Relaxed point defects in Ag2HgSiS4 (I-42m)

Each is one defect in a periodic cell, named by the atoms that it adds and removes. Nearby atoms may have rearranged, and its site needn't be the most stable one. Unless it was free, the lattice is the bulk crystal's, which may come from another functional.

One S vacancy (Ag12Hg6S23Si6, charge +2), relaxed in r2SCAN:
47
Lattice="2.7828 -8.3483 -5.7872 -2.7828 8.3483 -5.7872 11.131 0 0" pbc="T T T"
Hg 0.011 0.002 -11.552
S 1.58 -1.663 -10.276
S 7.167 -1.559 -10.279
S 9.48 1.546 -10.275
S 4.087 1.685 -10.329
Ag 3.286 -0.294 -9.128
Ag -0.294 3.241 -9.114
Ag 5.443 -2.629 -8.691
Ag 5.62 2.864 -8.7
Ag 11.128 -2.769 -8.628
Ag 8.286 0.001 -8.639
S 6.671 -4.355 -7.215
S 12.301 -4.399 -7.121
S 6.689 1.207 -7.111
S 4.463 4.451 -7.12
S 9.889 -1.206 -7.045
S 4.231 -1.142 -7.034
S -1.11 4.162 -7.003
Hg 2.804 -2.942 -5.883
Si 5.574 -5.565 -5.825
Si 11.09 -5.582 -5.802
Hg 8.17 -2.951 -5.765
Si 5.529 0.014 -5.778
Hg 8.155 2.819 -5.836
Si 0.029 5.502 -5.777
Si 5.637 5.655 -5.8
Si 10.73 -0.387 -5.36
Hg 3.174 3.139 -5.436
S 4.491 -4.302 -4.482
S 9.957 -4.302 -4.51
S 6.783 -1.158 -4.509
S 9.902 1.26 -4.464
S 6.77 4.437 -4.451
S 1.222 -1.244 -4.438
S 4.284 1.139 -4.434
S 1.199 4.291 -4.432
Ag 5.513 2.818 -2.968
Ag 5.645 -2.708 -2.878
Ag 11.27 -2.961 -2.783
Ag 2.771 -0.059 -2.789
Ag 8.334 0.016 -2.844
Ag 0.017 2.744 -2.823
S 7.1 1.63 -1.355
S 3.999 -1.652 -1.286
S 9.643 -1.562 -1.341
S 1.575 1.553 -1.271
Hg 5.602 -0.008 -0.043

One S vacancy (Ag12Hg6S23Si6, charge -2), loosely relaxed in r2SCAN:
47
Lattice="2.7828 -8.3483 -5.7872 -2.7828 8.3483 -5.7872 11.131 0 0" pbc="T T T"
Hg 0.057 0.026 -11.526
S 1.667 -1.57 -10.21
S 7.233 -1.495 -10.157
S 9.604 1.647 -10.2
Ag 5.451 -2.78 -8.801
Ag 3.067 0.065 -8.832
Ag 0.047 3.103 -8.768
Ag 8.452 0.075 -8.55
Ag 11.22 -2.696 -8.549
Ag 5.461 2.987 -8.535
S 6.76 -4.375 -7.247
S 4.332 -1.205 -7.108
S 6.729 1.218 -7.061
Hg 1.963 1.954 -7.091
S 12.395 -4.378 -7.022
S 10.033 -1.107 -6.986
S -1.218 4.256 -6.946
S 4.331 4.323 -6.757
Hg 8.327 -2.714 -6.047
Si 5.598 -5.518 -5.87
Hg 2.83 8.252 -5.827
Si 11.136 -5.541 -5.734
Hg 2.678 -2.614 -5.678
Si 5.486 0.034 -5.75
Si 0.135 0.162 -5.673
Si 0.055 5.497 -5.721
Si 5.595 5.575 -5.685
Hg 8.29 2.633 -5.522
S 4.201 1.293 -4.686
S 6.909 -6.635 -4.608
S 4.475 -4.225 -4.598
S 1.33 4.241 -4.649
S 9.886 -4.35 -4.491
S 6.674 -1.249 -4.509
S 1.106 -1.253 -4.258
S 6.845 4.439 -4.344
S 9.862 1.109 -4.246
Ag 2.892 0.047 -2.957
Ag 5.522 2.638 -3.049
Ag 0.051 2.885 -2.982
Ag 8.186 -0.17 -2.81
Ag 11.078 -2.953 -2.738
Ag 5.742 -2.899 -2.722
S 3.95 -1.608 -1.309
S 1.591 1.591 -1.318
S 7.166 1.623 -1.282
S 9.582 -1.56 -1.208

One S vacancy (Ag12Hg6S23Si6, charge -1, atomic moments summing to 0.6 μB), relaxed in r2SCAN:
47
Lattice="2.7828 -8.3483 -5.7872 -2.7828 8.3483 -5.7872 11.131 0 0" pbc="T T T"
S 4.13 1.728 -10.342
S 1.653 -1.548 -10.228
S 7.231 -1.517 -10.193
S 9.599 1.652 -10.221
Ag 3.138 0.008 -8.868
Ag 5.479 -2.793 -8.791
Ag 0.007 3.147 -8.824
Ag 11.213 -2.698 -8.598
Ag 8.434 0.056 -8.608
Ag 5.517 2.976 -8.54
S 6.782 -4.349 -7.203
S 12.376 -4.364 -7.057
S 4.371 -1.205 -7.094
S 6.76 1.197 -7.077
S 9.971 -1.169 -6.987
Hg 1.568 1.543 -7.017
S -1.177 4.289 -6.969
S 4.333 4.315 -6.821
Hg 2.838 -8.315 -5.771
Si 5.617 -5.505 -5.835
Hg 8.292 -2.798 -5.823
Hg 2.739 -2.707 -5.758
Hg 2.836 8.276 -5.8
Si 11.143 -5.528 -5.745
Si 5.521 0.046 -5.736
Hg 8.259 2.724 -5.656
Si 0.079 5.528 -5.707
Si 5.585 5.572 -5.741
Si 11.103 -0.013 -5.583
S 4.229 1.281 -4.668
S 1.333 4.256 -4.642
S 9.934 -4.327 -4.457
S 4.507 -4.22 -4.533
S 6.736 -1.206 -4.479
S 6.832 4.449 -4.383
S 1.175 -1.242 -4.304
S 9.871 1.171 -4.3
Ag 5.505 2.693 -3.052
Ag 0.087 2.905 -2.96
Ag 2.904 0.095 -2.911
Ag 8.219 -0.069 -2.777
Ag 11.13 -2.903 -2.735
Ag 5.75 -2.824 -2.717
S 3.962 -1.577 -1.297
S 1.603 1.631 -1.298
S 7.134 1.665 -1.274
S 9.588 -1.547 -1.237

One Ag vacancy (Ag11Hg6S24Si6, charge -1), relaxed in r2SCAN:
47
Lattice="2.7828 -8.3483 -5.7872 -2.7828 8.3483 -5.7872 11.131 0 0" pbc="T T T"
S 7.184 -1.575 -10.265
S 1.587 -1.538 -10.285
S 3.988 1.586 -10.278
S 9.634 1.752 -10.209
Ag 8.422 0.086 -8.757
Ag 11.121 -2.754 -8.713
Ag 5.565 -2.75 -8.669
Ag 5.57 2.782 -8.663
Ag 2.719 0.09 -8.621
S 1.037 1.276 -7.16
S -1.037 4.292 -7.16
S 6.767 -4.364 -7.09
S 12.299 -4.359 -7.121
S 4.338 -1.182 -7.085
S 9.924 -1.185 -7.095
S 6.796 1.192 -7.081
S 4.34 4.374 -7.087
Hg 2.663 2.752 -5.883
Hg 8.475 2.815 -5.874
Si 5.547 -5.555 -5.784
Si 11.149 -5.58 -5.785
Hg 8.363 -2.769 -5.797
Si 0.029 0.003 -5.793
Si 5.562 0.007 -5.792
Si -0.029 5.562 -5.792
Si 5.573 5.554 -5.792
Hg 13.858 -8.246 -5.716
Hg 2.845 -2.89 -5.724
S 9.929 -4.37 -4.493
S 1.204 -1.244 -4.506
S 6.729 -1.212 -4.474
S 4.348 1.224 -4.522
S 9.939 1.156 -4.457
S 6.787 4.34 -4.517
S 1.194 4.404 -4.461
S 4.279 -4.538 -4.422
Ag 5.481 -2.871 -2.968
Ag 2.798 -0.024 -2.929
Ag 8.357 -0.049 -2.877
Ag -0.002 2.783 -2.9
Ag 5.562 2.784 -2.919
Ag 11.204 -2.867 -2.844
S 3.99 -1.599 -1.306
S 9.585 -1.608 -1.294
S 1.615 1.574 -1.335
S 7.149 1.58 -1.31
Hg 5.555 -0.009 -0.013

One Hg vacancy (Ag12Hg5S24Si6, charge -2), relaxed in r2SCAN:
47
Lattice="2.7828 -8.3483 -5.7872 -2.7828 8.3483 -5.7872 11.131 0 0" pbc="T T T"
S 1.516 -1.53 -10.451
S 9.617 1.528 -10.451
S 7.132 -1.618 -10.267
S 3.996 1.616 -10.264
Ag 11.183 -2.695 -8.802
Ag 2.716 -0.098 -8.804
Ag 8.407 0.097 -8.81
Ag -0.052 2.699 -8.805
Ag 5.526 -2.795 -8.689
Ag 5.611 2.791 -8.694
S 6.778 -4.329 -7.081
S 12.257 -4.324 -7.128
S 4.347 -1.18 -7.094
S 9.927 -1.169 -7.126
S 1.203 1.172 -7.125
S 6.786 1.18 -7.093
S -1.125 4.323 -7.128
S 4.358 4.326 -7.083
Si 5.55 -5.581 -5.828
Hg 2.758 -2.833 -5.8
Hg 8.383 -2.767 -5.791
Si 0 0.001 -5.797
Si 5.566 0 -5.788
Hg 2.752 2.769 -5.792
Hg 8.374 2.833 -5.8
Si 5.582 5.58 -5.829
Si 11.149 -5.568 -5.747
Si -0.017 5.567 -5.748
S 4.401 -4.339 -4.486
S 9.966 -4.31 -4.46
S 1.198 -1.195 -4.485
S 6.799 -1.152 -4.474
S 4.333 1.151 -4.474
S 9.936 1.196 -4.483
S 1.169 4.312 -4.461
S 6.731 4.34 -4.486
Ag 5.617 -2.77 -2.907
Ag 5.519 2.769 -2.908
Ag 11.103 -2.703 -2.771
Ag 2.697 0.046 -2.781
Ag 8.436 -0.047 -2.782
Ag 0.034 2.708 -2.773
S 4.009 -1.626 -1.3
S 7.124 1.625 -1.3
S 9.603 -1.531 -1.152
S 1.529 1.531 -1.152
Hg 5.564 0.002 -0.006

One Hg vacancy (Ag12Hg5S24Si6, charge -1, atomic moments summing to 0.8 μB), relaxed in r2SCAN:
47
Lattice="2.7828 -8.3483 -5.7872 -2.7828 8.3483 -5.7872 11.131 0 0" pbc="T T T"
Hg 5.565 0 -11.569
S 1.51 -1.536 -10.452
S 9.622 1.535 -10.451
S 7.138 -1.615 -10.261
S 3.992 1.614 -10.26
Ag 11.184 -2.691 -8.799
Ag 2.713 -0.103 -8.823
Ag 8.414 0.101 -8.827
Ag -0.052 2.694 -8.801
Ag 5.519 -2.8 -8.696
Ag 5.616 2.796 -8.699
S 6.784 -4.332 -7.084
S 12.28 -4.33 -7.132
S 4.346 -1.177 -7.1
S 9.926 -1.17 -7.129
S 1.205 1.172 -7.128
S 6.787 1.177 -7.099
S -1.148 4.33 -7.132
S 4.351 4.33 -7.085
Si 5.554 -5.578 -5.831
Si 11.153 -5.564 -5.758
Hg 2.759 -2.804 -5.792
Hg 8.378 -2.747 -5.788
Si 0 0.001 -5.798
Si 5.566 0 -5.792
Hg 2.757 2.748 -5.789
Hg 8.373 2.804 -5.791
Si -0.02 5.564 -5.758
Si 5.579 5.577 -5.831
S 4.393 -4.351 -4.486
S 9.962 -4.315 -4.471
S 1.187 -1.194 -4.474
S 6.789 -1.154 -4.466
S 4.343 1.153 -4.465
S 9.945 1.195 -4.473
S 1.172 4.316 -4.471
S 6.74 4.352 -4.486
Ag 5.605 -2.77 -2.907
Ag 5.531 2.769 -2.908
Ag 11.069 -2.705 -2.766
Ag 8.433 -0.057 -2.777
Ag 2.698 0.056 -2.776
Ag 0.065 2.708 -2.767
S 4 -1.612 -1.303
S 7.133 1.611 -1.302
S 9.607 -1.516 -1.14
S 1.525 1.517 -1.14

One Si vacancy (Ag12Hg6S24Si5, charge -4), loosely relaxed in r2SCAN:
47
Lattice="2.7828 -8.3483 -5.7872 -2.7828 8.3483 -5.7872 11.131 0 0" pbc="T T T"
Hg -0.001 0.001 -11.55
S 1.613 -1.582 -10.27
S 7.141 -1.583 -10.279
S 3.99 1.587 -10.278
S 9.518 1.584 -10.269
Ag 5.516 -2.766 -8.668
Ag 11.051 -2.708 -8.661
Ag 0.083 2.713 -8.661
Ag 5.615 2.771 -8.666
Ag 8.409 -0.073 -8.617
Ag 2.723 0.074 -8.617
S 6.763 -4.402 -7.113
S 4.359 -1.218 -7.056
S 10.015 -1.127 -7.111
S 1.116 1.129 -7.113
S 6.771 1.22 -7.056
S 4.365 4.404 -7.112
S 12.332 -4.321 -7.017
S -1.2 4.322 -7.016
Hg 8.451 -2.662 -6.196
Hg 2.675 2.662 -6.192
Si 5.563 -5.582 -5.802
Si 11.122 -5.521 -5.769
Si 5.565 0.001 -5.79
Si 0.009 5.522 -5.769
Si 5.565 5.584 -5.802
Hg 2.66 -2.605 -5.392
Hg 8.465 2.611 -5.386
S 4.376 -4.372 -4.524
S 9.905 -4.35 -4.492
S 6.793 -1.203 -4.527
S 4.337 1.205 -4.527
S 1.225 4.351 -4.491
S 6.752 4.376 -4.521
S 1.08 -1.116 -4.424
S 10.048 1.121 -4.428
Ag 5.571 -2.741 -2.96
Ag 5.559 2.741 -2.958
Ag 11.293 -2.779 -2.888
Ag 2.744 -0.121 -2.942
Ag 8.391 0.119 -2.944
Ag -0.161 2.776 -2.886
S 4.002 -1.603 -1.285
S 9.531 -1.584 -1.323
S 1.6 1.584 -1.322
S 7.131 1.604 -1.286
Hg 5.565 0.003 -0.025

One Si vacancy (Ag12Hg6S24Si5, charge -3, atomic moments summing to 0.8 μB), loosely relaxed in r2SCAN:
47
Lattice="2.7828 -8.3483 -5.7872 -2.7828 8.3483 -5.7872 11.131 0 0" pbc="T T T"
Hg -0.001 0.001 -11.552
S 1.6 -1.586 -10.271
S 7.153 -1.597 -10.271
S 3.978 1.601 -10.272
S 9.531 1.588 -10.271
Ag 5.493 -2.768 -8.673
Ag 5.638 2.77 -8.671
Ag 11.009 -2.667 -8.645
Ag 8.436 -0.098 -8.603
Ag 2.696 0.1 -8.605
Ag 0.124 2.672 -8.645
S 6.75 -4.395 -7.123
S 12.313 -4.315 -7.058
S 4.342 -1.201 -7.074
S 6.787 1.202 -7.074
S -1.182 4.317 -7.057
S 4.379 4.396 -7.121
S 10.019 -1.124 -7.04
S 1.112 1.126 -7.043
Hg 8.429 -2.685 -6.194
Hg 2.699 2.687 -6.19
Si 5.552 -5.565 -5.796
Si 11.126 -5.532 -5.78
Si 5.565 0.001 -5.791
Si 0.004 5.533 -5.78
Si 5.577 5.567 -5.796
Hg 2.649 -2.595 -5.466
Hg 8.477 2.6 -5.462
S 4.351 -4.353 -4.522
S 9.905 -4.353 -4.515
S 6.788 -1.211 -4.537
S 4.342 1.214 -4.537
S 1.224 4.354 -4.514
S 6.777 4.357 -4.52
S 1.095 -1.126 -4.378
S 10.035 1.129 -4.381
Ag 5.581 -2.744 -2.951
Ag 11.255 -2.803 -2.887
Ag 2.764 -0.084 -2.926
Ag 8.37 0.084 -2.926
Ag 5.55 2.744 -2.949
Ag -0.124 2.8 -2.884
S 3.998 -1.589 -1.295
S 9.54 -1.596 -1.319
S 1.592 1.596 -1.319
S 7.134 1.59 -1.295
Hg 5.565 0.002 -0.002

One interstitial S atom (Ag12Hg6S25Si6, charge -2), loosely relaxed in r2SCAN:
49
Lattice="2.7828 -8.3483 -5.7872 -2.7828 8.3483 -5.7872 11.131 0 0" pbc="T T T"
S 7.241 -1.387 -10.411
S 3.986 1.561 -10.307
S 1.592 -1.373 -10.215
S 9.625 1.689 -10.224
Ag 5.748 -2.883 -8.966
Ag 8.395 0.072 -8.707
Ag 2.999 -0.04 -8.559
Ag 0.003 3.018 -8.636
Ag 11.262 -2.569 -8.541
Ag 5.182 2.487 -8.326
S 4.922 4.868 -7.874
S 1.084 1.097 -7.235
S 6.839 -4.451 -7.14
S 12.337 -4.345 -7.087
S 4.551 -1.37 -7.145
S 9.809 -1.231 -7.038
S 6.736 1.087 -7.016
S -1.282 4.44 -7.044
Hg 2.568 2.635 -6.087
Hg 2.835 -2.753 -5.903
Si 5.459 5.432 -5.885
Si 5.612 -5.536 -5.81
Si 11.165 -5.538 -5.751
Si 11.05 -0.05 -5.806
Hg 8.219 2.756 -5.777
Si 5.623 -0.216 -5.667
Si -0.119 5.617 -5.67
Hg 8.341 -3.052 -5.603
S 4.295 3.766 -4.951
S 1.168 -1.241 -4.564
S 7.113 4.694 -4.595
S 4.396 -4.337 -4.52
S 6.864 -1.416 -4.454
S 9.919 1.204 -4.524
S 9.973 -4.491 -4.364
S 0.972 4.415 -4.383
S 4.484 0.737 -4.247
Ag 5.943 2.826 -3.178
Ag 11.042 -2.677 -2.872
Ag 8.323 -0.032 -2.937
Ag -0.05 2.71 -2.869
Ag 2.586 -0.094 -2.834
Ag 5.356 -3.035 -2.577
S 9.606 -1.394 -1.27
S 1.59 1.631 -1.295
S 7.198 1.672 -1.346
S 3.901 -1.589 -1.228
Hg 5.596 0.053 -0.101
Hg 11.103 0.06 -0.047

One interstitial S atom (Ag12Hg6S25Si6, charge -1, atomic moments summing to 0.8 μB), loosely relaxed in r2SCAN:
49
Lattice="2.7828 -8.3483 -5.7872 -2.7828 8.3483 -5.7872 11.131 0 0" pbc="T T T"
S 7.297 -1.319 -10.423
S 1.536 -1.339 -10.253
S 4.008 1.564 -10.288
S 9.612 1.693 -10.286
Ag 5.629 -2.688 -8.984
Ag 11.172 -2.605 -8.678
Ag 8.578 0.004 -8.708
Ag 2.968 -0.032 -8.598
Ag -0.018 2.921 -8.612
Ag 5.275 2.407 -8.318
S 4.844 4.722 -7.73
S 1.146 1.126 -7.178
S 6.813 -4.395 -7.093
S 12.288 -4.32 -7.124
S 4.522 -1.357 -7.146
S 6.857 1.024 -7.055
S -1.261 4.489 -7.1
S 9.891 -1.273 -6.997
Hg 2.832 -2.832 -5.894
Hg 2.577 2.606 -5.916
Hg 8.408 2.73 -5.904
Si 5.492 5.464 -5.851
Si 5.624 -5.535 -5.783
Si 11.131 -5.52 -5.783
Si 11.119 -0.071 -5.773
Si 5.691 -0.214 -5.727
Si -0.142 5.653 -5.672
Hg 8.336 -3.023 -5.56
S 4.049 4.024 -4.661
S 7.047 4.504 -4.622
S 4.369 -4.379 -4.494
S 1.263 -1.226 -4.53
S 9.949 1.167 -4.503
S 9.946 -4.511 -4.357
S 6.824 -1.403 -4.404
S 4.467 0.861 -4.436
S 0.865 4.439 -4.324
Ag 5.731 2.773 -3.214
Ag 11.027 -2.667 -2.959
Ag 8.344 -0.044 -2.909
Ag 2.743 -0.052 -2.834
Ag -0.078 2.653 -2.806
Ag 5.348 -3.052 -2.608
S 7.166 1.692 -1.402
S 9.615 -1.463 -1.276
S 1.647 1.623 -1.313
S 3.943 -1.597 -1.212
Hg 5.586 0.096 -0.152
Hg 11.082 0.103 -0.131

One interstitial Ag atom (Ag13Hg6S24Si6, charge +1), relaxed in r2SCAN:
49
Lattice="2.7828 -8.3483 -5.7872 -2.7828 8.3483 -5.7872 11.131 0 0" pbc="T T T"
S 7.22 -1.484 -10.328
S 4.033 1.628 -10.257
S 1.542 -1.436 -10.218
S 9.57 1.65 -10.195
Ag 5.86 -2.746 -8.667
Ag 11.167 -2.748 -8.681
Ag 3.053 -0.07 -8.69
Ag 8.397 0.003 -8.673
Ag 0.066 2.883 -8.656
Ag 5.539 2.751 -8.541
S 1.131 0.951 -7.242
S 4.462 4.661 -7.229
S 6.847 -4.443 -7.125
S 12.329 -4.357 -7.091
S 4.496 -1.292 -7.068
S 9.837 -1.319 -7.073
S 6.809 1.14 -7.028
S -1.153 4.413 -7.028
Si 5.685 5.742 -5.862
Hg 8.393 -8.254 -5.815
Hg 2.806 -8.148 -5.752
Si 11.157 -5.555 -5.759
Si 5.611 -5.55 -5.787
Hg 2.815 -2.81 -5.85
Si 11.05 -0.144 -5.811
Hg 1.617 2.778 -5.78
Hg 8.363 2.791 -5.79
Hg 8.373 -2.97 -5.711
Si 5.687 -0.143 -5.708
Ag 4.393 2.831 -5.732
Si -0.07 5.734 -5.739
S 4.406 -4.352 -4.496
S 1.193 -1.267 -4.531
S 9.974 1.184 -4.523
S 6.813 4.458 -4.542
S 9.961 -4.435 -4.397
S 6.907 -1.322 -4.434
S 4.46 0.928 -4.337
S 1.147 4.624 -4.33
Ag 5.656 2.787 -3.007
Ag 11.158 -2.809 -2.886
Ag 5.381 -2.669 -2.91
Ag 2.588 -0.044 -2.872
Ag 8.396 0.012 -2.892
Ag -0.022 2.783 -2.903
S 3.945 -1.478 -1.259
S 9.735 -1.435 -1.309
S 7.207 1.62 -1.324
S 1.607 1.655 -1.321

One interstitial Hg atom (Ag12Hg7S24Si6, charge +2), relaxed in r2SCAN:
49
Lattice="2.7828 -8.3483 -5.7872 -2.7828 8.3483 -5.7872 11.131 0 0" pbc="T T T"
S 7.188 -1.548 -10.333
S 3.994 1.608 -10.253
S 1.503 -1.441 -10.184
S 9.562 1.642 -10.19
Ag 8.363 -0.005 -8.705
Ag 5.677 2.579 -8.691
Ag -0.068 3.049 -8.704
Ag 11.164 -2.78 -8.628
Ag 5.614 -2.655 -8.638
Ag 2.846 0.054 -8.638
S 0.946 1.153 -7.198
S 4.688 4.503 -7.239
S 12.365 -4.38 -7.091
S 6.74 -4.319 -7.101
S 9.825 -1.297 -7.085
S 4.402 -1.15 -7
S 6.864 1.162 -7.024
S -1.239 4.468 -7.027
Hg 8.401 -8.21 -5.807
Si 5.598 -5.534 -5.773
Hg 2.817 -2.86 -5.812
Si 10.982 -0.101 -5.796
Hg 8.389 2.81 -5.76
Hg 2.832 4.289 -5.786
Si 5.773 5.724 -5.798
Hg 2.831 -8.135 -5.721
Si 11.168 -5.54 -5.747
Hg 8.387 -2.938 -5.738
Si 5.762 -0.095 -5.715
Hg 2.789 1.348 -5.721
Si -0.139 5.725 -5.715
S 4.422 -4.333 -4.455
S 1.211 -1.194 -4.549
S 9.9 1.17 -4.481
S 6.844 4.434 -4.494
S 9.979 -4.381 -4.407
S 6.898 -1.304 -4.417
S 4.663 1.123 -4.287
S 0.989 4.505 -4.314
Ag 11.155 -2.723 -2.917
Ag 2.755 -0.042 -2.881
Ag 5.506 -2.724 -2.839
Ag 8.365 0 -2.84
Ag -0.04 2.621 -2.845
Ag 5.673 3.024 -2.807
S 9.729 -1.421 -1.28
S 1.658 1.613 -1.312
S 7.195 1.649 -1.311
S 3.975 -1.532 -1.211

One interstitial Hg atom (Ag12Hg7S24Si6, charge +1, atomic moments summing to 0.7 μB), relaxed in r2SCAN:
49
Lattice="2.7828 -8.3483 -5.7872 -2.7828 8.3483 -5.7872 11.131 0 0" pbc="T T T"
S 7.21 -1.506 -10.375
S 3.996 1.61 -10.254
S 1.482 -1.381 -10.158
S 9.557 1.693 -10.139
Ag 5.771 -2.674 -8.659
Ag 8.355 0 -8.685
Ag 11.147 -2.767 -8.635
Ag 2.987 -0.005 -8.597
Ag 5.588 2.6 -8.591
Ag 0.036 3.017 -8.594
S 4.738 4.682 -7.365
S 0.898 0.95 -7.349
S 6.79 -4.373 -7.1
S 12.354 -4.395 -7.103
S 9.74 -1.375 -7.063
S 4.475 -1.224 -6.983
S 6.832 1.152 -6.982
S -1.205 4.474 -6.986
Si 10.964 -0.148 -5.858
Hg 2.817 4.164 -5.857
Si 5.788 5.774 -5.858
Hg 8.385 -8.215 -5.849
Si 5.595 -5.533 -5.774
Hg 2.801 -2.861 -5.84
Hg 2.795 1.459 -5.806
Hg 8.38 2.815 -5.765
Si 11.163 -5.536 -5.736
Si 5.764 -0.132 -5.654
Si -0.14 5.761 -5.659
Hg 2.83 -8.07 -5.65
Hg 8.365 -3 -5.649
S 1.186 -1.225 -4.583
S 4.413 -4.33 -4.461
S 9.93 1.165 -4.527
S 6.824 4.461 -4.53
S 9.981 -4.421 -4.354
S 6.923 -1.345 -4.372
S 4.645 0.966 -4.201
S 0.996 4.668 -4.218
Ag 0.005 2.697 -2.962
Ag 11.171 -2.728 -2.892
Ag 2.621 -0.024 -2.894
Ag 5.634 2.942 -2.942
Ag 5.416 -2.707 -2.8
Ag 8.391 0.04 -2.85
S 9.797 -1.344 -1.273
S 1.611 1.66 -1.312
S 7.189 1.67 -1.313
S 3.913 -1.484 -1.209

One interstitial Si atom (Ag12Hg6S24Si7, charge +4), relaxed in r2SCAN:
49
Lattice="2.7828 -8.3483 -5.7872 -2.7828 8.3483 -5.7872 11.131 0 0" pbc="T T T"
S 1.389 -1.487 -10.348
S 7.168 -1.543 -10.262
S 3.888 1.533 -10.226
S 9.547 1.71 -10.21
Ag 5.503 2.878 -8.973
Ag 8.728 -0.18 -8.877
Ag 2.79 -0.186 -8.748
Ag 5.704 -2.644 -8.605
Ag -0.007 2.802 -8.557
Ag 11.349 -2.542 -8.479
S 12.307 -4.413 -7.175
S 1.152 1.011 -7.171
S -1.176 4.583 -7.165
S 6.693 -4.36 -7.081
S 4.325 -1.224 -7.07
S 9.803 -1.278 -6.998
S 6.702 1.389 -6.939
S 4.397 4.198 -6.925
Hg 2.824 -3.016 -5.864
Hg 2.703 -8.082 -5.846
Si 5.539 -5.595 -5.781
Si 11.131 -5.514 -5.775
Si 11.135 -0.173 -5.766
Si 5.54 -0.096 -5.793
Si 5.557 2.793 -5.796
Si 5.581 5.679 -5.784
Si -0.033 5.769 -5.758
Hg 8.41 -8.149 -5.693
Hg 8.271 -2.96 -5.724
Hg 1.775 2.812 -5.744
Hg 9.33 2.789 -5.728
S 4.38 1.407 -4.655
S 1.368 -1.263 -4.569
S 6.738 4.17 -4.647
S 6.727 -1.236 -4.486
S 4.332 -4.465 -4.441
S 10.01 -4.275 -4.445
S 9.964 0.958 -4.336
S 1.142 4.631 -4.337
Ag 5.082 -2.522 -3.142
Ag 11.112 -2.558 -2.954
Ag -0.004 2.792 -2.979
Ag 8.182 -0.131 -2.828
Ag 2.549 -0.238 -2.691
Ag 5.536 2.746 -2.654
S 1.585 1.635 -1.383
S 9.566 -1.534 -1.277
S 7.205 1.583 -1.281
S 4.094 -1.479 -1.193

S in place of one Ag atom (Ag11Hg6S25Si6, charge +1), loosely relaxed in r2SCAN:
48
Lattice="2.7828 -8.3483 -5.7872 -2.7828 8.3483 -5.7872 11.131 0 0" pbc="T T T"
Hg 5.519 -0.073 -11.481
S 7.293 -1.457 -10.214
S 3.966 1.589 -10.199
S 1.711 -1.562 -10.108
S -0.012 2.805 -9.547
Ag 8.67 0.199 -8.797
Ag 5.756 -2.728 -8.691
Ag 10.985 -2.634 -8.734
Ag 2.665 0.209 -8.487
Ag 5.562 2.782 -8.54
S 12.278 -4.25 -7.172
S 4.425 -1.157 -7.171
S 6.853 1.135 -7.074
S 4.282 4.429 -7.073
S 6.767 -4.363 -7.008
S 9.904 -1.126 -6.999
S 1.058 1.287 -6.925
S -1.079 4.292 -6.913
Hg 2.496 -2.328 -6.113
Hg -2.488 7.87 -6.083
Si 5.62 -5.722 -5.864
Si 11.08 -5.423 -5.864
Si 5.592 -0.008 -5.771
Hg 2.751 2.782 -5.758
Si 5.549 5.563 -5.769
Hg 8.406 -2.726 -5.695
Hg 8.39 2.765 -5.747
Si 11.079 0.056 -5.624
Si 0.06 5.498 -5.616
S 12.58 -6.713 -4.836
S 4.126 -4.419 -4.848
S 4.399 1.199 -4.484
S 6.738 4.356 -4.48
S 9.957 -4.381 -4.408
S 6.633 -1.333 -4.429
S 1.107 -1.216 -4.338
S 9.849 1.181 -4.3
S 1.289 4.363 -4.302
Ag 5.244 -2.989 -3.024
Ag 2.95 -0.149 -2.929
Ag 8.16 -0.06 -2.893
Ag -0.002 2.776 -2.829
Ag 5.555 2.785 -2.848
Ag 11.263 -2.961 -2.726
S 9.497 -1.627 -1.377
S 1.634 1.452 -1.378
S 4.023 -1.677 -1.208
S 7.139 1.579 -1.224

S in place of one Hg atom (Ag12Hg5S25Si6, charge +1, atomic moments summing to 0.8 μB), loosely relaxed in r2SCAN:
48
Lattice="2.7828 -8.3483 -5.7872 -2.7828 8.3483 -5.7872 11.131 0 0" pbc="T T T"
Hg 5.578 -0.019 -11.529
S 9.531 1.612 -10.373
S 3.945 1.574 -10.28
S 7.18 -1.596 -10.199
Ag 2.524 -0.097 -8.961
Ag 0.06 2.67 -8.903
Ag 8.358 0.152 -8.758
Ag 5.506 2.772 -8.713
Ag 5.504 -2.74 -8.637
Ag 10.828 -2.926 -8.467
S 1.244 1.199 -7.171
S -1.136 4.255 -7.231
S 6.808 -4.279 -7.089
S 4.311 -1.095 -7.137
S 9.899 -1.077 -7.094
S 6.74 1.24 -7.118
S 4.389 4.451 -7.105
S 12.325 -4.307 -7.05
S 7.005 6.59 -6.885
Si 0.047 5.464 -5.952
Hg 8.405 2.73 -5.852
Hg 2.805 2.755 -5.86
Si 5.59 -5.497 -5.821
Hg 2.847 -2.735 -5.763
Hg 8.329 -2.669 -5.775
Si 0.056 0.043 -5.81
Si 5.552 0.041 -5.806
Si 11.103 -5.519 -5.743
Si 5.55 5.469 -5.647
S 8.266 7.551 -5.56
S -1.374 6.398 -4.563
S 4.446 -4.279 -4.463
S 9.848 -4.304 -4.491
S 1.277 -1.101 -4.484
S 6.794 -1.078 -4.452
S 4.352 1.225 -4.487
S 10.045 1.275 -4.48
S 1.221 4.4 -4.538
S 6.744 4.21 -4.431
Ag 11.319 -2.846 -3.08
Ag 5.583 -2.649 -2.898
Ag 8.466 0.181 -2.886
Ag 2.707 0.278 -2.8
Ag 5.509 2.699 -2.79
Ag 0.063 2.852 -2.797
S 3.927 -1.505 -1.35
S 7.162 1.557 -1.267
S 1.519 1.67 -1.172
